Relaxed structures from a DFT study of Zr at the Σ17 (530)[001] symmetric tilt grain boundary in bcc Mo

They can include metastable forms and reference structures, such as a clean host or a free molecule. Learned potentials proposed many of the starting structures, and made any amorphous part.

A periodic cell (Mo143Zr), relaxed in r2SCAN with the first 24 atoms held:
144
Lattice="9.4523 0 0 4.7262 9.186 0 0 0 26.3686" pbc="T T T"
Mo 3.284 4.9 0.523
Mo 6.435 4.9 0.523
Mo 9.585 4.9 0.523
Mo 4.811 7.105 0.649
Mo 7.962 7.105 0.649
Mo 11.112 7.105 0.649
Mo 2.116 0.154 1.606
Mo 5.267 0.154 1.606
Mo 8.418 0.154 1.606
Mo 3.649 2.293 1.946
Mo 6.8 2.293 1.946
Mo 9.951 2.293 1.946
Mo 6.012 6.886 24.422
Mo 9.163 6.886 24.422
Mo 12.314 6.886 24.422
Mo 4.479 4.747 24.763
Mo 7.63 4.747 24.763
Mo 10.781 4.747 24.763
Mo 2.448 2.512 25.72
Mo 5.598 2.512 25.72
Mo 8.749 2.512 25.72
Mo 0.921 0.307 25.845
Mo 4.072 0.307 25.845
Mo 7.223 0.307 25.845
Mo 5.049 4.443 2.579
Mo 8.2 4.444 2.577
Mo 11.35 4.443 2.577
Mo 3.484 6.637 3.034
Mo 6.635 6.638 3.037
Mo 9.786 6.638 3.036
Mo 5.149 8.755 3.64
Mo 8.299 8.756 3.64
Mo 11.45 8.756 3.64
Mo 1.995 1.771 4.17
Mo 5.146 1.771 4.17
Mo 8.296 1.773 4.169
Mo 3.545 3.916 4.694
Mo 6.695 3.916 4.693
Mo 9.847 3.916 4.693
Mo 5.118 6.077 5.231
Mo 8.268 6.077 5.228
Mo 11.419 6.078 5.229
Mo 6.705 8.229 5.784
Mo 9.854 8.23 5.783
Mo 13.006 8.23 5.778
Mo 3.555 1.21 6.308
Mo 6.705 1.208 6.308
Mo 9.857 1.206 6.302
Mo 1.972 3.37 6.858
Mo 5.124 3.371 6.861
Mo 8.271 3.369 6.859
Mo 3.55 5.533 7.386
Mo 6.703 5.531 7.386
Mo 9.849 5.531 7.381
Mo 5.135 7.687 7.941
Mo 8.286 7.687 7.935
Mo 11.431 7.684 7.943
Mo 1.981 0.667 8.472
Mo 5.132 0.67 8.47
Mo 8.281 0.661 8.47
Mo 3.531 2.809 9.004
Mo 6.682 2.81 9.007
Mo 9.831 2.8 8.978
Mo 5.108 5.012 9.531
Mo 8.254 5.012 9.53
Mo 11.415 5.007 9.522
Mo 6.759 7.138 10.122
Mo 9.947 7.144 10.105
Mo 13.07 7.127 10.135
Mo 0.471 0.139 10.583
Mo 3.631 0.123 10.592
Mo 6.777 0.123 10.589
Mo 1.862 2.29 11.226
Mo 5.007 2.302 11.227
Mo 8.15 2.264 11.226
Mo 9.744 4.336 11.534
Mo 3.406 4.436 11.575
Mo 6.541 4.436 11.587
Mo 5.411 6.7 12.501
Zr 8.63 6.589 12.644
Mo 11.791 6.676 12.583
Mo 13.273 8.875 12.657
Mo 6.943 8.957 12.663
Mo 10.136 8.962 12.68
Mo 7.696 4.17 13.731
Mo 4.588 4.314 13.711
Mo 10.876 4.31 13.699
Mo 3.061 2.106 13.846
Mo 6.189 2.086 13.883
Mo 9.378 2.068 13.854
Mo 5.76 9.029 14.803
Mo 8.907 9.05 14.807
Mo 12.071 9.047 14.8
Mo 4.223 6.898 15.143
Mo 7.346 6.912 15.209
Mo 10.543 6.917 15.172
Mo 5.958 4.748 15.79
Mo 2.808 4.753 15.769
Mo 9.11 4.765 15.757
Mo 4.384 2.564 16.238
Mo 10.683 2.564 16.229
Mo 7.536 2.549 16.263
Mo 2.721 0.446 16.849
Mo 5.876 0.44 16.845
Mo 9.025 0.433 16.844
Mo 5.884 7.418 17.373
Mo 9.028 7.425 17.378
Mo 12.181 7.421 17.368
Mo 4.328 5.273 17.896
Mo 7.485 5.268 17.904
Mo 10.628 5.273 17.891
Mo 2.757 3.116 18.431
Mo 5.909 3.111 18.437
Mo 9.061 3.113 18.43
Mo 1.173 0.957 18.984
Mo 4.325 0.959 18.985
Mo 7.476 0.953 18.988
Mo 4.322 7.977 19.513
Mo 7.475 7.978 19.512
Mo 10.625 7.977 19.509
Mo 5.906 5.816 20.064
Mo 9.059 5.816 20.063
Mo 12.208 5.815 20.061
Mo 4.329 3.65 20.589
Mo 7.482 3.648 20.59
Mo 10.633 3.649 20.588
Mo 2.746 1.496 21.142
Mo 5.897 1.494 21.142
Mo 9.048 1.496 21.141
Mo 5.9 8.519 21.678
Mo 9.051 8.519 21.677
Mo 12.202 8.517 21.677
Mo 4.356 6.371 22.201
Mo 7.507 6.371 22.2
Mo 10.657 6.372 22.199
Mo 2.785 4.171 22.726
Mo 5.936 4.169 22.728
Mo 9.088 4.17 22.728
Mo 1.119 2.048 23.335
Mo 4.27 2.048 23.335
Mo 7.422 2.047 23.334
Mo 7.413 9.038 23.791
Mo 10.564 9.038 23.791
Mo 13.715 9.038 23.79

A periodic cell (Mo143Zr), relaxed in r2SCAN with the first 24 atoms held:
144
Lattice="9.4523 0 0 4.7262 9.186 0 0 0 26.3686" pbc="T T T"
Mo 3.284 4.9 0.523
Mo 6.435 4.9 0.523
Mo 9.585 4.9 0.523
Mo 4.811 7.105 0.649
Mo 7.962 7.105 0.649
Mo 11.112 7.105 0.649
Mo 2.116 0.154 1.606
Mo 5.267 0.154 1.606
Mo 8.418 0.154 1.606
Mo 3.649 2.293 1.946
Mo 6.8 2.293 1.946
Mo 9.951 2.293 1.946
Mo 6.012 6.886 24.422
Mo 9.163 6.886 24.422
Mo 12.314 6.886 24.422
Mo 4.479 4.747 24.763
Mo 7.63 4.747 24.763
Mo 10.781 4.747 24.763
Mo 2.448 2.512 25.72
Mo 5.598 2.512 25.72
Mo 8.749 2.512 25.72
Mo 0.921 0.307 25.845
Mo 4.072 0.307 25.845
Mo 7.223 0.307 25.845
Mo 5.05 4.421 2.575
Mo 8.201 4.422 2.577
Mo 11.352 4.423 2.578
Mo 3.485 6.615 3.034
Mo 6.637 6.617 3.031
Mo 9.787 6.615 3.035
Mo 5.144 8.727 3.635
Mo 8.296 8.726 3.634
Mo 11.446 8.726 3.635
Mo 1.991 1.739 4.175
Mo 5.141 1.74 4.178
Mo 8.292 1.74 4.178
Mo 3.539 3.876 4.7
Mo 6.692 3.878 4.694
Mo 9.843 3.877 4.7
Mo 5.11 6.025 5.218
Mo 8.262 6.028 5.228
Mo 11.412 6.031 5.227
Mo 6.699 8.178 5.776
Mo 9.849 8.179 5.778
Mo 12.999 8.178 5.775
Mo 3.543 1.156 6.305
Mo 6.694 1.159 6.307
Mo 9.849 1.157 6.302
Mo 1.96 3.312 6.871
Mo 5.11 3.312 6.876
Mo 8.267 3.31 6.877
Mo 3.536 5.468 7.394
Mo 6.692 5.462 7.388
Mo 9.841 5.468 7.394
Mo 5.125 7.593 7.89
Mo 8.278 7.606 7.921
Mo 11.428 7.606 7.925
Mo 1.983 0.605 8.462
Mo 5.128 0.604 8.462
Mo 8.27 0.602 8.454
Mo 3.512 2.734 9.027
Mo 6.658 2.731 9.032
Mo 9.786 2.732 9.018
Mo 5.075 4.929 9.537
Mo 8.225 4.918 9.546
Mo 11.371 4.903 9.554
Mo 6.779 7.021 10.114
Mo 9.929 7.062 10.123
Mo 13.072 7.053 10.13
Mo 3.669 0.006 10.538
Mo 6.796 0.027 10.534
Mo 5.182 9.101 10.471
Mo 4.933 2.217 11.312
Mo 8.038 2.189 11.346
Zr 1.7 2.082 11.522
Mo 3.372 4.43 11.601
Mo 6.493 4.376 11.59
Mo 9.634 4.414 11.618
Mo 8.641 6.623 12.607
Mo 5.464 6.652 12.598
Mo 11.768 6.683 12.563
Mo 13.467 8.911 12.637
Mo 7.185 8.717 12.659
Mo 10.271 8.881 12.65
Mo 4.523 4.319 13.744
Mo 7.659 4.33 13.743
Mo 10.831 4.356 13.752
Mo 6.066 2.175 14.012
Mo 2.954 2.19 14.114
Mo 9.183 2.213 14.082
Mo 1.086 0.003 14.7
Mo 12.109 9.15 14.729
Mo 8.96 9.14 14.754
Mo 4.264 6.994 15.13
Mo 10.562 6.987 15.144
Mo 7.409 6.972 15.166
Mo 5.955 4.847 15.787
Mo 2.811 4.862 15.8
Mo 9.105 4.863 15.793
Mo 4.372 2.633 16.285
Mo 7.524 2.637 16.283
Mo 10.68 2.651 16.293
Mo 2.745 0.489 16.837
Mo 5.905 0.494 16.831
Mo 9.059 0.495 16.818
Mo 5.893 7.513 17.349
Mo 9.046 7.508 17.368
Mo 12.198 7.512 17.359
Mo 4.341 5.348 17.901
Mo 7.49 5.345 17.905
Mo 10.641 5.35 17.904
Mo 2.767 3.173 18.444
Mo 5.921 3.173 18.445
Mo 9.069 3.173 18.44
Mo 1.181 1.011 18.988
Mo 4.333 1.011 18.991
Mo 7.485 1.009 18.988
Mo 4.333 8.032 19.508
Mo 7.482 8.031 19.512
Mo 10.636 8.032 19.51
Mo 5.916 5.873 20.061
Mo 9.066 5.87 20.064
Mo 12.217 5.871 20.063
Mo 4.338 3.696 20.593
Mo 7.488 3.694 20.591
Mo 10.638 3.695 20.593
Mo 2.753 1.532 21.146
Mo 5.904 1.532 21.148
Mo 9.055 1.533 21.145
Mo 5.903 8.554 21.679
Mo 9.054 8.553 21.679
Mo 12.206 8.554 21.676
Mo 4.362 6.401 22.201
Mo 7.511 6.401 22.201
Mo 10.663 6.402 22.202
Mo 2.789 4.197 22.724
Mo 5.939 4.197 22.724
Mo 9.09 4.196 22.726
Mo 1.117 2.068 23.336
Mo 4.268 2.068 23.336
Mo 7.418 2.067 23.335
Mo 7.413 9.055 23.791
Mo 10.564 9.054 23.793
Mo 13.715 9.055 23.791

A periodic cell (Mo143Zr), relaxed in r2SCAN with the first 24 atoms held:
144
Lattice="9.4523 0 0 4.7262 9.186 0 0 0 26.3686" pbc="T T T"
Mo 3.284 4.9 0.523
Mo 6.435 4.9 0.523
Mo 9.585 4.9 0.523
Mo 4.811 7.105 0.649
Mo 7.962 7.105 0.649
Mo 11.112 7.105 0.649
Mo 2.116 0.154 1.606
Mo 5.267 0.154 1.606
Mo 8.418 0.154 1.606
Mo 3.649 2.293 1.946
Mo 6.8 2.293 1.946
Mo 9.951 2.293 1.946
Mo 6.012 6.886 24.422
Mo 9.163 6.886 24.422
Mo 12.314 6.886 24.422
Mo 4.479 4.747 24.763
Mo 7.63 4.747 24.763
Mo 10.781 4.747 24.763
Mo 2.448 2.512 25.72
Mo 5.598 2.512 25.72
Mo 8.749 2.512 25.72
Mo 0.921 0.307 25.845
Mo 4.072 0.307 25.845
Mo 7.223 0.307 25.845
Mo 5.048 4.439 2.578
Mo 8.198 4.438 2.576
Mo 11.349 4.437 2.578
Mo 3.485 6.635 3.042
Mo 6.636 6.636 3.042
Mo 9.785 6.633 3.036
Mo 5.145 8.749 3.637
Mo 8.297 8.751 3.643
Mo 11.445 8.75 3.643
Mo 1.99 1.758 4.174
Mo 5.14 1.764 4.175
Mo 8.289 1.76 4.174
Mo 3.54 3.908 4.692
Mo 6.691 3.907 4.692
Mo 9.841 3.906 4.694
Mo 5.111 6.07 5.233
Mo 8.262 6.066 5.223
Mo 11.411 6.066 5.224
Mo 6.701 8.217 5.796
Mo 9.848 8.218 5.783
Mo 12.995 8.22 5.795
Mo 3.55 1.206 6.311
Mo 6.699 1.202 6.312
Mo 9.85 1.192 6.309
Mo 1.962 3.35 6.848
Mo 8.265 3.348 6.851
Mo 5.114 3.358 6.863
Mo 3.548 5.519 7.382
Mo 6.691 5.517 7.383
Mo 9.845 5.521 7.389
Mo 5.128 7.671 7.945
Mo 8.264 7.682 7.922
Mo 11.455 7.677 7.92
Mo 5.122 0.642 8.489
Mo 8.274 0.65 8.488
Mo 1.969 0.653 8.482
Mo 3.514 2.812 9.002
Mo 6.67 2.8 9.006
Mo 9.82 2.771 8.996
Mo 8.215 4.939 9.507
Mo 11.421 4.927 9.497
Mo 5.093 4.997 9.534
Mo 6.752 7.105 10.147
Mo 13.08 7.11 10.154
Zr 9.918 7.084 10.258
Mo 0.48 0.105 10.599
Mo 3.602 0.178 10.617
Mo 6.798 0.152 10.629
Mo 5.004 2.305 11.243
Mo 1.85 2.26 11.255
Mo 8.149 2.257 11.26
Mo 3.386 4.426 11.58
Mo 6.537 4.423 11.579
Mo 9.674 4.363 11.567
Mo 5.501 6.668 12.576
Mo 11.848 6.651 12.724
Mo 6.983 8.845 12.672
Mo 10.112 8.913 12.687
Mo 13.297 8.868 12.676
Mo 8.67 6.61 12.873
Mo 4.571 4.295 13.713
Mo 7.712 4.267 13.725
Mo 10.866 4.294 13.704
Mo 3.051 2.089 13.851
Mo 6.177 2.095 13.893
Mo 9.344 2.097 13.885
Mo 5.785 9.061 14.797
Mo 8.932 9.083 14.826
Mo 12.087 9.079 14.807
Mo 4.244 6.919 15.154
Mo 7.392 6.919 15.168
Mo 10.546 6.929 15.168
Mo 2.816 4.771 15.757
Mo 5.967 4.768 15.779
Mo 9.121 4.774 15.768
Mo 4.386 2.582 16.243
Mo 10.689 2.581 16.236
Mo 7.54 2.576 16.252
Mo 2.733 0.45 16.848
Mo 5.888 0.451 16.85
Mo 9.037 0.45 16.842
Mo 5.887 7.436 17.378
Mo 9.042 7.438 17.382
Mo 12.193 7.436 17.373
Mo 4.337 5.289 17.894
Mo 7.49 5.288 17.898
Mo 10.643 5.29 17.893
Mo 2.764 3.128 18.427
Mo 5.915 3.126 18.433
Mo 9.067 3.128 18.43
Mo 1.18 0.972 18.987
Mo 4.331 0.972 18.989
Mo 7.483 0.97 18.988
Mo 4.331 7.988 19.509
Mo 7.48 7.989 19.514
Mo 10.634 7.989 19.515
Mo 5.913 5.825 20.066
Mo 9.065 5.826 20.064
Mo 12.214 5.825 20.063
Mo 4.335 3.661 20.588
Mo 7.487 3.66 20.589
Mo 10.638 3.661 20.587
Mo 2.751 1.504 21.141
Mo 5.902 1.504 21.143
Mo 9.053 1.503 21.14
Mo 5.904 8.527 21.678
Mo 9.055 8.527 21.677
Mo 12.205 8.526 21.678
Mo 4.361 6.379 22.2
Mo 7.511 6.378 22.201
Mo 10.662 6.378 22.201
Mo 2.789 4.176 22.726
Mo 5.939 4.175 22.728
Mo 9.09 4.175 22.726
Mo 1.121 2.053 23.335
Mo 4.273 2.053 23.335
Mo 7.423 2.053 23.335
Mo 7.415 9.042 23.791
Mo 10.566 9.041 23.792
Mo 13.716 9.043 23.79

A periodic cell (Mo143Zr), relaxed in r2SCAN with the first 24 atoms held:
144
Lattice="9.4523 0 0 4.7262 9.186 0 0 0 26.3686" pbc="T T T"
Mo 3.284 4.9 0.523
Mo 6.435 4.9 0.523
Mo 9.585 4.9 0.523
Mo 4.811 7.105 0.649
Mo 7.962 7.105 0.649
Mo 11.112 7.105 0.649
Mo 2.116 0.154 1.606
Mo 5.267 0.154 1.606
Mo 8.418 0.154 1.606
Mo 3.649 2.293 1.946
Mo 6.8 2.293 1.946
Mo 9.951 2.293 1.946
Mo 6.012 6.886 24.422
Mo 9.163 6.886 24.422
Mo 12.314 6.886 24.422
Mo 4.479 4.747 24.763
Mo 7.63 4.747 24.763
Mo 10.781 4.747 24.763
Mo 2.448 2.512 25.72
Mo 5.598 2.512 25.72
Mo 8.749 2.512 25.72
Mo 0.921 0.307 25.845
Mo 4.072 0.307 25.845
Mo 7.223 0.307 25.845
Mo 8.196 4.45 2.58
Mo 11.346 4.447 2.577
Mo 5.046 4.451 2.58
Mo 3.478 6.645 3.038
Mo 6.63 6.645 3.033
Mo 9.781 6.644 3.037
Mo 5.142 8.761 3.644
Mo 8.293 8.761 3.644
Mo 11.445 8.766 3.644
Mo 1.99 1.777 4.169
Mo 5.14 1.781 4.171
Mo 8.292 1.781 4.171
Mo 3.537 3.922 4.69
Mo 6.689 3.929 4.698
Mo 9.839 3.923 4.69
Mo 5.11 6.087 5.238
Mo 8.264 6.086 5.236
Mo 11.413 6.088 5.224
Mo 6.696 8.241 5.787
Mo 9.847 8.252 5.784
Mo 12.997 8.253 5.784
Mo 3.546 1.222 6.306
Mo 6.697 1.231 6.313
Mo 9.847 1.221 6.307
Mo 1.961 3.373 6.855
Mo 5.113 3.385 6.865
Mo 8.258 3.383 6.867
Mo 3.558 5.559 7.357
Mo 6.688 5.55 7.395
Mo 9.813 5.558 7.358
Mo 5.123 7.707 7.944
Mo 8.265 7.707 7.94
Mo 11.419 7.716 7.938
Mo 1.967 0.674 8.485
Mo 5.117 0.696 8.48
Mo 8.269 0.694 8.484
Mo 3.543 2.794 9.011
Mo 6.667 2.832 9.017
Mo 9.794 2.794 9.014
Mo 5.099 5.024 9.548
Mo 8.233 5.024 9.554
Zr 11.391 5.022 9.558
Mo 6.75 7.146 10.14
Mo 9.866 7.205 10.145
Mo 13.086 7.191 10.148
Mo 0.462 0.142 10.605
Mo 3.613 0.143 10.601
Mo 6.763 0.165 10.608
Mo 1.854 2.295 11.275
Mo 5.008 2.297 11.259
Mo 8.155 2.298 11.254
Mo 3.427 4.442 11.646
Mo 9.645 4.449 11.649
Mo 6.536 4.455 11.598
Mo 5.406 6.689 12.518
Mo 8.541 6.696 12.512
Mo 11.704 6.691 12.517
Mo 6.958 8.876 12.669
Mo 10.11 8.88 12.675
Mo 13.258 8.891 12.676
Mo 4.62 4.253 13.737
Mo 7.753 4.275 13.724
Mo 10.921 4.272 13.731
Mo 6.224 2.072 13.843
Mo 3.064 2.079 13.862
Mo 9.362 2.079 13.875
Mo 5.755 9.019 14.8
Mo 8.908 9.018 14.803
Mo 12.06 9.014 14.803
Mo 4.232 6.876 15.131
Mo 7.384 6.878 15.135
Mo 10.531 6.876 15.136
Mo 2.835 4.725 15.789
Mo 5.99 4.729 15.795
Mo 9.137 4.727 15.787
Mo 4.398 2.529 16.243
Mo 7.549 2.53 16.238
Mo 10.7 2.533 16.242
Mo 2.728 0.411 16.841
Mo 5.879 0.411 16.841
Mo 9.03 0.412 16.841
Mo 5.884 7.4 17.367
Mo 9.036 7.398 17.368
Mo 12.187 7.397 17.368
Mo 4.343 5.254 17.896
Mo 7.492 5.252 17.892
Mo 10.643 5.253 17.895
Mo 2.769 3.09 18.434
Mo 5.92 3.089 18.435
Mo 9.07 3.09 18.433
Mo 1.183 0.937 18.983
Mo 4.333 0.937 18.984
Mo 7.484 0.937 18.983
Mo 4.331 7.959 19.506
Mo 7.482 7.958 19.505
Mo 10.633 7.959 19.506
Mo 5.916 5.802 20.062
Mo 9.067 5.801 20.063
Mo 12.217 5.801 20.062
Mo 4.338 3.635 20.587
Mo 7.489 3.636 20.586
Mo 10.639 3.635 20.587
Mo 2.753 1.481 21.14
Mo 5.904 1.482 21.141
Mo 9.054 1.482 21.14
Mo 5.905 8.507 21.675
Mo 9.056 8.507 21.675
Mo 12.207 8.507 21.675
Mo 4.359 6.362 22.197
Mo 7.51 6.362 22.197
Mo 10.66 6.362 22.197
Mo 2.789 4.162 22.728
Mo 5.94 4.162 22.728
Mo 9.091 4.161 22.728
Mo 1.123 2.042 23.335
Mo 4.274 2.042 23.335
Mo 7.425 2.043 23.334
Mo 7.417 9.032 23.79
Mo 10.567 9.033 23.79
Mo 13.718 9.033 23.789

A periodic cell (Mo143Zr), relaxed in r2SCAN with the first 24 atoms held:
144
Lattice="9.4523 0 0 4.7262 9.186 0 0 0 26.3686" pbc="T T T"
Mo 3.284 4.9 0.523
Mo 6.435 4.9 0.523
Mo 9.585 4.9 0.523
Mo 4.811 7.105 0.649
Mo 7.962 7.105 0.649
Mo 11.112 7.105 0.649
Mo 2.116 0.154 1.606
Mo 5.267 0.154 1.606
Mo 8.418 0.154 1.606
Mo 3.649 2.293 1.946
Mo 6.8 2.293 1.946
Mo 9.951 2.293 1.946
Mo 6.012 6.886 24.422
Mo 9.163 6.886 24.422
Mo 12.314 6.886 24.422
Mo 4.479 4.747 24.763
Mo 7.63 4.747 24.763
Mo 10.781 4.747 24.763
Mo 2.448 2.512 25.72
Mo 5.598 2.512 25.72
Mo 8.749 2.512 25.72
Mo 0.921 0.307 25.845
Mo 4.072 0.307 25.845
Mo 7.223 0.307 25.845
Mo 5.046 4.446 2.576
Mo 8.197 4.445 2.578
Mo 11.348 4.446 2.577
Mo 3.481 6.641 3.037
Mo 6.633 6.64 3.037
Mo 9.783 6.642 3.037
Mo 5.145 8.759 3.641
Mo 8.296 8.761 3.644
Mo 11.448 8.762 3.644
Mo 1.991 1.776 4.174
Mo 5.144 1.776 4.17
Mo 8.295 1.775 4.173
Mo 3.541 3.918 4.695
Mo 6.693 3.919 4.696
Mo 9.843 3.922 4.696
Mo 5.112 6.081 5.229
Mo 8.263 6.083 5.228
Mo 11.414 6.083 5.228
Mo 6.698 8.232 5.78
Mo 9.849 8.237 5.788
Mo 13.001 8.233 5.781
Mo 3.545 1.213 6.315
Mo 6.701 1.215 6.314
Mo 9.849 1.215 6.307
Mo 1.967 3.386 6.861
Mo 5.116 3.375 6.867
Mo 8.267 3.384 6.862
Mo 3.541 5.539 7.383
Mo 6.692 5.539 7.384
Mo 9.843 5.547 7.389
Mo 5.129 7.689 7.942
Mo 8.281 7.693 7.942
Mo 11.428 7.694 7.939
Mo 1.998 0.682 8.45
Mo 5.123 0.672 8.482
Mo 8.26 0.679 8.456
Mo 3.533 2.821 9.001
Mo 6.674 2.819 9.006
Mo 9.83 2.83 9
Mo 5.095 5.006 9.538
Mo 8.243 5.024 9.534
Mo 11.398 5.027 9.532
Mo 6.785 7.101 10.139
Mo 9.912 7.139 10.144
Mo 13.029 7.095 10.141
Mo 3.628 0.141 10.607
Mo 6.758 0.138 10.599
Zr 0.467 0.153 10.651
Mo 5.018 2.286 11.247
Mo 1.914 2.359 11.246
Mo 8.129 2.334 11.252
Mo 3.397 4.426 11.585
Mo 6.544 4.426 11.59
Mo 9.695 4.449 11.58
Mo 8.593 6.668 12.537
Mo 5.453 6.666 12.584
Mo 11.747 6.663 12.579
Mo 13.201 8.842 12.724
Mo 7.043 8.859 12.725
Mo 10.127 8.875 12.669
Mo 4.594 4.29 13.717
Mo 7.738 4.297 13.722
Mo 10.885 4.284 13.716
Mo 9.378 2.074 13.775
Mo 3.071 2.095 13.861
Mo 6.214 2.091 13.864
Mo 5.76 9.037 14.801
Mo 8.922 9.034 14.8
Mo 12.051 9.031 14.816
Mo 4.236 6.889 15.156
Mo 7.386 6.887 15.158
Mo 10.53 6.885 15.151
Mo 2.825 4.744 15.776
Mo 5.976 4.744 15.779
Mo 9.126 4.734 15.776
Mo 7.54 2.546 16.23
Mo 10.69 2.546 16.229
Mo 4.388 2.552 16.236
Mo 2.724 0.425 16.838
Mo 9.029 0.424 16.839
Mo 5.869 0.43 16.855
Mo 5.882 7.413 17.372
Mo 9.03 7.408 17.37
Mo 12.182 7.411 17.372
Mo 4.335 5.264 17.894
Mo 7.487 5.263 17.895
Mo 10.637 5.263 17.893
Mo 2.762 3.102 18.427
Mo 5.913 3.107 18.432
Mo 9.064 3.101 18.429
Mo 1.179 0.949 18.982
Mo 4.328 0.948 18.981
Mo 7.481 0.95 18.982
Mo 4.326 7.97 19.508
Mo 7.478 7.97 19.507
Mo 10.628 7.967 19.511
Mo 5.91 5.81 20.062
Mo 9.061 5.809 20.062
Mo 12.212 5.809 20.061
Mo 4.332 3.642 20.586
Mo 7.484 3.643 20.585
Mo 10.634 3.643 20.585
Mo 2.747 1.491 21.14
Mo 5.899 1.49 21.139
Mo 9.05 1.489 21.14
Mo 5.902 8.514 21.675
Mo 9.053 8.514 21.674
Mo 12.203 8.514 21.674
Mo 4.357 6.367 22.198
Mo 7.508 6.367 22.197
Mo 10.659 6.367 22.199
Mo 2.787 4.167 22.728
Mo 5.938 4.167 22.727
Mo 9.089 4.167 22.727
Mo 1.122 2.046 23.333
Mo 4.272 2.045 23.334
Mo 7.423 2.046 23.333
Mo 7.414 9.036 23.79
Mo 10.566 9.036 23.789
Mo 13.716 9.036 23.79

A periodic cell (Mo143Zr), relaxed in r2SCAN with the first 24 atoms held:
144
Lattice="9.4523 0 0 4.7262 9.186 0 0 0 26.3686" pbc="T T T"
Mo 3.284 4.9 0.523
Mo 6.435 4.9 0.523
Mo 9.585 4.9 0.523
Mo 4.811 7.105 0.649
Mo 7.962 7.105 0.649
Mo 11.112 7.105 0.649
Mo 2.116 0.154 1.606
Mo 5.267 0.154 1.606
Mo 8.418 0.154 1.606
Mo 3.649 2.293 1.946
Mo 6.8 2.293 1.946
Mo 9.951 2.293 1.946
Mo 6.012 6.886 24.422
Mo 9.163 6.886 24.422
Mo 12.314 6.886 24.422
Mo 4.479 4.747 24.763
Mo 7.63 4.747 24.763
Mo 10.781 4.747 24.763
Mo 2.448 2.512 25.72
Mo 5.598 2.512 25.72
Mo 8.749 2.512 25.72
Mo 0.921 0.307 25.845
Mo 4.072 0.307 25.845
Mo 7.223 0.307 25.845
Mo 5.046 4.439 2.577
Mo 8.197 4.437 2.576
Mo 11.348 4.437 2.577
Mo 3.481 6.632 3.035
Mo 6.631 6.633 3.037
Mo 9.781 6.633 3.034
Mo 5.144 8.747 3.635
Mo 8.294 8.749 3.638
Mo 11.446 8.749 3.638
Mo 1.988 1.763 4.173
Mo 5.139 1.764 4.171
Mo 8.29 1.764 4.171
Mo 3.538 3.906 4.692
Mo 6.688 3.908 4.693
Mo 9.838 3.909 4.692
Mo 5.109 6.067 5.226
Mo 8.259 6.065 5.224
Mo 11.41 6.065 5.225
Mo 6.696 8.217 5.785
Mo 9.844 8.216 5.778
Mo 12.996 8.217 5.779
Mo 3.544 1.197 6.307
Mo 6.694 1.197 6.303
Mo 9.847 1.197 6.297
Mo 1.958 3.354 6.864
Mo 5.111 3.358 6.859
Mo 8.26 3.354 6.864
Mo 3.536 5.516 7.384
Mo 6.689 5.516 7.387
Mo 9.836 5.516 7.386
Mo 5.123 7.665 7.931
Mo 8.273 7.659 7.927
Mo 11.421 7.658 7.919
Mo 1.97 0.646 8.478
Mo 5.114 0.647 8.457
Mo 8.271 0.644 8.466
Mo 3.508 2.803 9
Mo 6.665 2.795 9.001
Mo 9.814 2.787 9.006
Mo 5.085 4.994 9.526
Mo 8.236 4.981 9.536
Mo 11.385 4.989 9.53
Mo 6.755 7.098 10.144
Mo 9.903 7.102 10.129
Mo 13.065 7.102 10.128
Mo 3.587 0.115 10.542
Mo 6.797 0.102 10.499
Mo 0.461 0.106 10.575
Mo 4.983 2.303 11.21
Mo 8.127 2.245 11.261
Mo 1.833 2.268 11.256
Mo 3.376 4.422 11.584
Mo 6.522 4.41 11.573
Mo 9.687 4.384 11.571
Mo 11.775 6.602 12.487
Mo 5.468 6.677 12.563
Mo 6.971 8.871 12.652
Zr 10.158 8.925 12.66
Mo 13.322 8.865 12.661
Mo 8.614 6.564 12.753
Mo 4.578 4.306 13.722
Mo 7.73 4.289 13.703
Mo 10.873 4.286 13.711
Mo 3.045 2.089 13.868
Mo 9.348 2.109 13.883
Mo 6.186 2.167 13.99
Mo 5.786 9.064 14.792
Mo 12.115 9.083 14.813
Mo 8.904 9.075 14.86
Mo 4.247 6.914 15.147
Mo 7.388 6.917 15.154
Mo 10.556 6.918 15.16
Mo 2.821 4.773 15.768
Mo 5.97 4.781 15.788
Mo 9.126 4.78 15.769
Mo 10.696 2.579 16.243
Mo 4.391 2.584 16.254
Mo 7.551 2.592 16.265
Mo 2.74 0.448 16.849
Mo 9.046 0.451 16.842
Mo 5.899 0.452 16.852
Mo 5.894 7.439 17.377
Mo 9.049 7.436 17.384
Mo 12.197 7.435 17.377
Mo 4.34 5.289 17.899
Mo 7.495 5.292 17.9
Mo 10.646 5.291 17.896
Mo 2.769 3.127 18.432
Mo 5.921 3.129 18.44
Mo 9.073 3.128 18.433
Mo 1.182 0.972 18.994
Mo 4.336 0.972 18.991
Mo 7.486 0.971 18.989
Mo 4.333 7.988 19.509
Mo 7.485 7.99 19.514
Mo 10.637 7.989 19.513
Mo 5.916 5.828 20.067
Mo 9.068 5.828 20.065
Mo 12.217 5.828 20.067
Mo 4.339 3.662 20.592
Mo 7.49 3.661 20.593
Mo 10.642 3.662 20.59
Mo 2.755 1.505 21.145
Mo 5.906 1.504 21.144
Mo 9.057 1.503 21.141
Mo 5.906 8.526 21.68
Mo 9.056 8.527 21.679
Mo 12.208 8.528 21.679
Mo 4.362 6.38 22.201
Mo 7.513 6.378 22.202
Mo 10.664 6.379 22.201
Mo 2.79 4.176 22.728
Mo 5.941 4.175 22.728
Mo 9.092 4.175 22.727
Mo 1.121 2.053 23.336
Mo 4.272 2.052 23.337
Mo 7.423 2.053 23.338
Mo 7.416 9.042 23.792
Mo 10.566 9.042 23.792
Mo 13.717 9.042 23.79
